Relaxed structures from a DFT study of these cases:
- trimethylaluminium adsorbed on bare Ru(0001)
- the reaction AlMe3 → AlCH3* + CH3* + CH3* (in which further bonds part too; AlMe3 = trimethylaluminium) on bare Ru(0001)
- the reaction AlMe3 → C3H8Al* + H* (by C-H scission; AlMe3 = trimethylaluminium) on bare Ru(0001)

They can include metastable forms and reference structures, such as a clean host or a free molecule. Learned potentials proposed many of the starting structures, and made any amorphous part.

A slab (AlC3H9Ru64), relaxed in r2SCAN+rVV10 with the first 32 atoms held:
77
Lattice="10.788 0 0 -5.394 9.3427 0 0 0 25" pbc="T T F"
Ru 0 1.557 6
Ru 2.697 1.557 6
Ru 5.394 1.557 6
Ru 8.091 1.557 6
Ru -1.348 3.893 6
Ru 1.348 3.893 6
Ru 4.045 3.893 6
Ru 6.743 3.893 6
Ru -2.697 6.228 6
Ru 0 6.228 6
Ru 2.697 6.228 6
Ru 5.394 6.228 6
Ru -4.045 8.564 6
Ru -1.348 8.564 6
Ru 1.348 8.564 6
Ru 4.045 8.564 6
Ru 1.348 0.779 8.126
Ru 4.045 0.779 8.126
Ru 6.743 0.779 8.126
Ru 9.44 0.779 8.126
Ru 0 3.114 8.126
Ru 2.697 3.114 8.126
Ru 5.394 3.114 8.126
Ru 8.091 3.114 8.126
Ru -1.348 5.45 8.126
Ru 1.348 5.45 8.126
Ru 4.045 5.45 8.126
Ru 6.743 5.45 8.126
Ru -2.697 7.786 8.126
Ru 0 7.786 8.126
Ru 2.697 7.786 8.126
Ru 5.394 7.786 8.126
Ru -0.005 1.552 10.248
Ru 1.347 3.892 10.24
Ru -2.706 6.23 10.247
Ru -0.002 6.231 10.24
Ru 2.696 6.23 10.239
Ru 5.397 6.232 10.249
Ru 4.049 8.57 10.25
Ru 2.698 1.555 10.253
Ru 5.389 1.557 10.255
Ru 8.09 1.558 10.254
Ru -1.348 3.896 10.258
Ru 4.038 3.896 10.259
Ru 6.74 3.894 10.254
Ru -4.045 8.567 10.295
Ru -1.352 8.57 10.253
Ru 1.345 8.561 10.26
Ru 4.077 0.799 12.298
Ru 6.737 0.772 12.298
Ru 9.396 0.804 12.292
Ru -0.027 3.14 12.285
Ru 2.715 3.137 12.289
Ru 5.383 3.119 12.298
Ru 8.094 3.12 12.3
Ru -1.343 5.421 12.284
Ru 1.343 5.45 12.299
Ru 4.036 5.425 12.286
Ru 6.739 5.405 12.291
Ru 0.026 7.796 12.289
Ru 2.666 7.795 12.286
Ru 1.344 0.872 12.376
Ru -2.624 7.742 12.375
Ru 5.307 7.739 12.391
H 1.263 2.056 14.317
H -1.648 7.082 14.313
Al -4.072 8.555 14.253
C 4.929 7.519 14.681
H 4.859 6.439 14.81
H 3.944 7.975 14.795
C 1.213 1.111 14.893
C -2.487 7.509 14.897
H 0.268 1.181 15.44
H -2.896 6.652 15.441
H 2.064 1.184 15.58
H 5.442 7.837 15.626
H -1.994 8.204 15.585

A slab (AlC3H9Ru64), relaxed in r2SCAN+rVV10 with the first 32 atoms held:
77
Lattice="10.788 0 0 -5.394 9.3427 0 0 0 25" pbc="T T F"
Ru 0 1.557 6
Ru 2.697 1.557 6
Ru 5.394 1.557 6
Ru 8.091 1.557 6
Ru -1.348 3.893 6
Ru 1.348 3.893 6
Ru 4.045 3.893 6
Ru 6.743 3.893 6
Ru -2.697 6.228 6
Ru 0 6.228 6
Ru 2.697 6.228 6
Ru 5.394 6.228 6
Ru -4.045 8.564 6
Ru -1.348 8.564 6
Ru 1.348 8.564 6
Ru 4.045 8.564 6
Ru 1.348 0.779 8.126
Ru 4.045 0.779 8.126
Ru 6.743 0.779 8.126
Ru 9.44 0.779 8.126
Ru 0 3.114 8.126
Ru 2.697 3.114 8.126
Ru 5.394 3.114 8.126
Ru 8.091 3.114 8.126
Ru -1.348 5.45 8.126
Ru 1.348 5.45 8.126
Ru 4.045 5.45 8.126
Ru 6.743 5.45 8.126
Ru -2.697 7.786 8.126
Ru 0 7.786 8.126
Ru 2.697 7.786 8.126
Ru 5.394 7.786 8.126
Ru 5.395 1.554 10.249
Ru 4.044 3.893 10.238
Ru -2.693 6.229 10.249
Ru -0.008 6.231 10.249
Ru 2.694 6.23 10.239
Ru 5.393 6.23 10.238
Ru 1.342 8.57 10.249
Ru 0.001 1.557 10.254
Ru 2.692 1.553 10.25
Ru 8.087 1.558 10.255
Ru -1.352 3.896 10.255
Ru 1.35 3.896 10.259
Ru 6.736 3.897 10.258
Ru -4.045 8.571 10.25
Ru -1.351 8.566 10.307
Ru 4.044 8.561 10.259
Ru 1.307 0.803 12.295
Ru 6.777 0.802 12.294
Ru 9.436 0.772 12.298
Ru 0.004 3.122 12.298
Ru 2.668 3.139 12.286
Ru 5.416 3.138 12.285
Ru 8.08 3.12 12.298
Ru -1.351 5.408 12.294
Ru 1.352 5.419 12.286
Ru 6.731 5.42 12.286
Ru 4.042 5.453 12.297
Ru 2.726 7.798 12.285
Ru 5.357 7.797 12.286
Ru 4.043 0.866 12.378
Ru -2.774 7.745 12.378
Ru 0.069 7.747 12.378
H 4.046 2.124 14.287
H -3.864 7.123 14.287
H 1.18 7.113 14.299
Al -1.35 8.566 14.285
C 4.045 1.166 14.842
C -3.029 7.589 14.844
C 0.339 7.592 14.833
H 3.144 1.228 15.46
H 4.944 1.228 15.462
H -2.636 6.77 15.455
H -0.068 6.786 15.452
H -3.525 8.336 15.472
H 0.826 8.348 15.457

A slab (AlC3H9Ru64), relaxed in r2SCAN+rVV10 with the first 32 atoms held:
77
Lattice="10.788 0 0 -5.394 9.3427 0 0 0 25" pbc="T T F"
Ru 0 1.557 6
Ru 2.697 1.557 6
Ru 5.394 1.557 6
Ru 8.091 1.557 6
Ru -1.348 3.893 6
Ru 1.348 3.893 6
Ru 4.045 3.893 6
Ru 6.743 3.893 6
Ru -2.697 6.228 6
Ru 0 6.228 6
Ru 2.697 6.228 6
Ru 5.394 6.228 6
Ru -4.045 8.564 6
Ru -1.348 8.564 6
Ru 1.348 8.564 6
Ru 4.045 8.564 6
Ru 1.348 0.779 8.126
Ru 4.045 0.779 8.126
Ru 6.743 0.779 8.126
Ru 9.44 0.779 8.126
Ru 0 3.114 8.126
Ru 2.697 3.114 8.126
Ru 5.394 3.114 8.126
Ru 8.091 3.114 8.126
Ru -1.348 5.45 8.126
Ru 1.348 5.45 8.126
Ru 4.045 5.45 8.126
Ru 6.743 5.45 8.126
Ru -2.697 7.786 8.126
Ru 0 7.786 8.126
Ru 2.697 7.786 8.126
Ru 5.394 7.786 8.126
Ru 5.386 1.561 10.249
Ru 4.047 3.888 10.247
Ru 2.695 6.229 10.239
Ru -4.041 8.565 10.247
Ru -1.357 8.569 10.25
Ru 1.347 8.566 10.239
Ru 4.044 8.566 10.239
Ru -0.001 1.564 10.254
Ru 2.692 1.56 10.296
Ru 8.09 1.554 10.26
Ru -1.347 3.892 10.255
Ru 1.343 3.89 10.254
Ru 6.74 3.895 10.254
Ru -2.7 6.23 10.254
Ru 0.002 6.231 10.26
Ru 5.388 6.232 10.256
Ru 6.766 0.789 12.286
Ru 9.406 0.79 12.289
Ru -0.037 3.136 12.3
Ru 5.43 3.139 12.291
Ru 8.089 3.107 12.298
Ru -1.343 5.456 12.298
Ru 1.322 5.474 12.289
Ru 4.066 5.474 12.285
Ru 6.731 5.457 12.299
Ru -2.7 7.741 12.291
Ru 0.003 7.76 12.286
Ru 2.695 7.786 12.299
Ru 5.383 7.756 12.284
Ru 1.266 0.733 12.376
Ru 4.124 0.733 12.391
Ru 2.696 3.207 12.377
H 0.278 0.075 14.319
Al 2.712 1.546 14.252
H 2.765 4.389 14.321
C 4.503 0.522 14.684
H 5.464 1.017 14.824
H -0.775 8.785 14.789
C 1.123 0.502 14.894
C 2.823 3.444 14.895
H 3.766 3.519 15.444
H -3.86 8.99 15.439
H 3.958 0.785 15.628
H 0.638 1.202 15.582
H 1.972 3.509 15.581

A slab (AlC3H9Ru64), relaxed in r2SCAN+rVV10 with the first 32 atoms held:
77
Lattice="10.788 0 0 -5.394 9.3427 0 0 0 25" pbc="T T F"
Ru 0 1.557 6
Ru 2.697 1.557 6
Ru 5.394 1.557 6
Ru 8.091 1.557 6
Ru -1.348 3.893 6
Ru 1.348 3.893 6
Ru 4.045 3.893 6
Ru 6.743 3.893 6
Ru -2.697 6.228 6
Ru 0 6.228 6
Ru 2.697 6.228 6
Ru 5.394 6.228 6
Ru -4.045 8.564 6
Ru -1.348 8.564 6
Ru 1.348 8.564 6
Ru 4.045 8.564 6
Ru 1.348 0.779 8.126
Ru 4.045 0.779 8.126
Ru 6.743 0.779 8.126
Ru 9.44 0.779 8.126
Ru 0 3.114 8.126
Ru 2.697 3.114 8.126
Ru 5.394 3.114 8.126
Ru 8.091 3.114 8.126
Ru -1.348 5.45 8.126
Ru 1.348 5.45 8.126
Ru 4.045 5.45 8.126
Ru 6.743 5.45 8.126
Ru -2.697 7.786 8.126
Ru 0 7.786 8.126
Ru 2.697 7.786 8.126
Ru 5.394 7.786 8.126
Ru 1.347 3.892 10.241
Ru -2.706 6.233 10.248
Ru -0.001 6.23 10.24
Ru 2.695 6.231 10.239
Ru 5.399 6.232 10.247
Ru -0.006 1.553 10.253
Ru 2.699 1.554 10.251
Ru 5.389 1.558 10.255
Ru 8.092 1.558 10.255
Ru -1.347 3.895 10.259
Ru 4.039 3.895 10.257
Ru 6.74 3.892 10.254
Ru -4.048 8.568 10.285
Ru -1.355 8.569 10.252
Ru 1.346 8.561 10.261
Ru 4.047 8.569 10.253
Ru 4.079 0.801 12.295
Ru 6.739 0.772 12.298
Ru 9.4 0.802 12.297
Ru -0.023 3.137 12.289
Ru 2.712 3.136 12.289
Ru 5.383 3.119 12.299
Ru 8.096 3.119 12.3
Ru -1.345 5.425 12.284
Ru 1.346 5.449 12.301
Ru 4.036 5.425 12.284
Ru 6.739 5.401 12.288
Ru 0.024 7.796 12.288
Ru 2.666 7.795 12.289
Ru 1.346 0.884 12.37
Ru -2.617 7.736 12.39
Ru 5.306 7.734 12.389
Al -4.05 8.534 14.214
H 1.343 1.942 14.391
C -2.325 7.459 14.717
C 5.012 7.461 14.716
H -2.199 6.377 14.768
H 4.871 6.381 14.761
H -1.37 7.958 14.878
H 4.065 7.972 14.886
C 1.344 1.016 15
H 0.443 1.102 15.617
H 2.244 1.104 15.616
H -2.88 7.677 15.663
H 5.577 7.661 15.661

A slab (AlC3H9Ru64), relaxed in r2SCAN+rVV10 with the first 32 atoms held:
77
Lattice="10.788 0 0 -5.394 9.3427 0 0 0 25" pbc="T T F"
Ru 0 1.557 6
Ru 2.697 1.557 6
Ru 5.394 1.557 6
Ru 8.091 1.557 6
Ru -1.348 3.893 6
Ru 1.348 3.893 6
Ru 4.045 3.893 6
Ru 6.743 3.893 6
Ru -2.697 6.228 6
Ru 0 6.228 6
Ru 2.697 6.228 6
Ru 5.394 6.228 6
Ru -4.045 8.564 6
Ru -1.348 8.564 6
Ru 1.348 8.564 6
Ru 4.045 8.564 6
Ru 1.348 0.779 8.126
Ru 4.045 0.779 8.126
Ru 6.743 0.779 8.126
Ru 9.44 0.779 8.126
Ru 0 3.114 8.126
Ru 2.697 3.114 8.126
Ru 5.394 3.114 8.126
Ru 8.091 3.114 8.126
Ru -1.348 5.45 8.126
Ru 1.348 5.45 8.126
Ru 4.045 5.45 8.126
Ru 6.743 5.45 8.126
Ru -2.697 7.786 8.126
Ru 0 7.786 8.126
Ru 2.697 7.786 8.126
Ru 5.394 7.786 8.126
Ru 2.691 1.547 10.246
Ru 1.348 3.904 10.249
Ru 0.006 6.227 10.25
Ru 2.695 6.229 10.243
Ru 5.398 6.22 10.229
Ru -4.059 8.559 10.249
Ru -1.363 8.567 10.245
Ru 4.038 8.576 10.229
Ru 0 1.551 10.255
Ru 5.399 1.563 10.256
Ru 8.085 1.562 10.259
Ru -1.352 3.893 10.263
Ru 4.047 3.9 10.254
Ru 6.741 3.888 10.259
Ru -2.704 6.236 10.255
Ru 1.352 8.566 10.255
Ru 4.088 0.806 12.285
Ru 6.758 0.789 12.298
Ru 9.43 0.774 12.305
Ru -0.038 3.138 12.287
Ru 2.694 3.107 12.321
Ru 5.407 3.127 12.297
Ru 8.086 3.114 12.305
Ru -1.35 5.412 12.286
Ru 6.73 5.449 12.305
Ru 1.353 5.459 12.294
Ru 4.054 5.474 12.298
Ru 5.32 7.748 12.293
Ru -0.013 7.793 12.322
Ru 2.719 7.786 12.298
Ru 1.373 0.867 12.408
Ru -2.613 7.768 12.41
C 1.955 1.921 14.222
H 2.483 2.956 14.198
H -0.248 7.698 14.201
C -1.406 7.777 14.224
Al -4.25 8.45 14.272
H 1.07 2.168 14.818
H -1.646 6.9 14.836
H -1.526 8.673 14.844
H 2.654 1.367 14.859
C -4.217 8.483 16.22
H -4.265 7.465 16.615
H -5.092 9.02 16.598
H -3.328 8.961 16.636

A slab (AlC3H9Ru64), relaxed in r2SCAN+rVV10 with the first 32 atoms held:
77
Lattice="10.788 0 0 -5.394 9.3427 0 0 0 25" pbc="T T F"
Ru 0 1.557 6
Ru 2.697 1.557 6
Ru 5.394 1.557 6
Ru 8.091 1.557 6
Ru -1.348 3.893 6
Ru 1.348 3.893 6
Ru 4.045 3.893 6
Ru 6.743 3.893 6
Ru -2.697 6.228 6
Ru 0 6.228 6
Ru 2.697 6.228 6
Ru 5.394 6.228 6
Ru -4.045 8.564 6
Ru -1.348 8.564 6
Ru 1.348 8.564 6
Ru 4.045 8.564 6
Ru 1.348 0.779 8.126
Ru 4.045 0.779 8.126
Ru 6.743 0.779 8.126
Ru 9.44 0.779 8.126
Ru 0 3.114 8.126
Ru 2.697 3.114 8.126
Ru 5.394 3.114 8.126
Ru 8.091 3.114 8.126
Ru -1.348 5.45 8.126
Ru 1.348 5.45 8.126
Ru 4.045 5.45 8.126
Ru 6.743 5.45 8.126
Ru -2.697 7.786 8.126
Ru 0 7.786 8.126
Ru 2.697 7.786 8.126
Ru 5.394 7.786 8.126
Ru 0.001 1.57 10.227
Ru 6.744 3.886 10.238
Ru -2.701 6.237 10.246
Ru -4.047 8.563 10.247
Ru -1.353 8.565 10.246
Ru 4.039 8.561 10.234
Ru 2.696 1.557 10.26
Ru 5.401 1.563 10.252
Ru 8.098 1.553 10.257
Ru -1.349 3.884 10.253
Ru 1.348 3.897 10.253
Ru 4.04 3.898 10.258
Ru -0.002 6.236 10.267
Ru 2.696 6.223 10.26
Ru 5.388 6.234 10.255
Ru 1.348 8.567 10.254
Ru 9.507 0.739 12.299
Ru 1.327 0.778 12.302
Ru 4.012 0.797 12.29
Ru 0.008 3.115 12.302
Ru 2.687 3.113 12.301
Ru 5.336 3.121 12.289
Ru 6.737 5.435 12.322
Ru -1.318 5.472 12.285
Ru 1.344 5.454 12.303
Ru 4.032 5.459 12.3
Ru -2.696 7.807 12.296
Ru -0.006 7.76 12.292
Ru 2.708 7.774 12.3
Ru 5.375 7.813 12.3
Ru 6.69 0.764 12.391
Ru 8.066 3.205 12.397
C 7.503 4.248 14.219
H 6.964 5.278 14.196
Al 8.223 1.445 14.3
H 5.198 0.146 14.427
C 6.177 0.621 14.592
H -2.396 4.503 14.806
H 6.812 3.696 14.868
H 5.945 1.523 15.172
H 1.3 9.252 15.251
C 8.766 1.686 16.157
H -1.122 2.304 16.207
H 9.008 0.723 16.614
H 7.994 2.158 16.771

A slab (AlC3H9Ru64), relaxed in r2SCAN+rVV10 with the first 32 atoms held:
77
Lattice="10.788 0 0 -5.394 9.3427 0 0 0 25" pbc="T T F"
Ru 0 1.557 6
Ru 2.697 1.557 6
Ru 5.394 1.557 6
Ru 8.091 1.557 6
Ru -1.348 3.893 6
Ru 1.348 3.893 6
Ru 4.045 3.893 6
Ru 6.743 3.893 6
Ru -2.697 6.228 6
Ru 0 6.228 6
Ru 2.697 6.228 6
Ru 5.394 6.228 6
Ru -4.045 8.564 6
Ru -1.348 8.564 6
Ru 1.348 8.564 6
Ru 4.045 8.564 6
Ru 1.348 0.779 8.126
Ru 4.045 0.779 8.126
Ru 6.743 0.779 8.126
Ru 9.44 0.779 8.126
Ru 0 3.114 8.126
Ru 2.697 3.114 8.126
Ru 5.394 3.114 8.126
Ru 8.091 3.114 8.126
Ru -1.348 5.45 8.126
Ru 1.348 5.45 8.126
Ru 4.045 5.45 8.126
Ru 6.743 5.45 8.126
Ru -2.697 7.786 8.126
Ru 0 7.786 8.126
Ru 2.697 7.786 8.126
Ru 5.394 7.786 8.126
Ru 4.053 3.893 10.232
Ru 6.735 3.884 10.243
Ru -2.694 6.233 10.242
Ru -0.002 6.228 10.228
Ru 2.695 6.227 10.235
Ru -4.041 8.557 10.23
Ru 4.041 8.567 10.238
Ru -0.007 1.554 10.25
Ru 2.7 1.556 10.255
Ru 5.388 1.553 10.257
Ru 8.09 1.561 10.255
Ru -1.364 3.898 10.252
Ru 1.35 3.9 10.252
Ru 5.388 6.23 10.277
Ru -1.346 8.575 10.259
Ru 1.338 8.572 10.258
Ru 1.349 0.798 12.327
Ru 4.071 0.767 12.3
Ru 6.748 0.791 12.302
Ru 9.408 0.75 12.299
Ru 0.012 3.079 12.309
Ru 2.677 3.107 12.322
Ru 5.4 3.12 12.307
Ru 8.065 3.117 12.299
Ru 4.002 5.429 12.315
Ru 6.783 5.425 12.316
Ru -1.352 5.465 12.335
Ru 1.346 5.484 12.331
Ru -2.724 7.795 12.295
Ru -0.011 7.782 12.342
Ru 2.725 7.801 12.294
Ru 5.389 7.827 12.316
C 1.341 2.33 14.02
C 0.005 6.23 14.017
Al 5.39 6.211 14.286
H 0.435 2.841 14.426
H 2.221 2.864 14.449
H -0.887 5.707 14.438
H 0.902 5.722 14.445
H 1.343 1.313 14.473
H -0.003 7.255 14.457
C 5.383 6.21 16.237
H 5.748 5.257 16.627
H 4.373 6.369 16.624
H 6.022 7.004 16.631
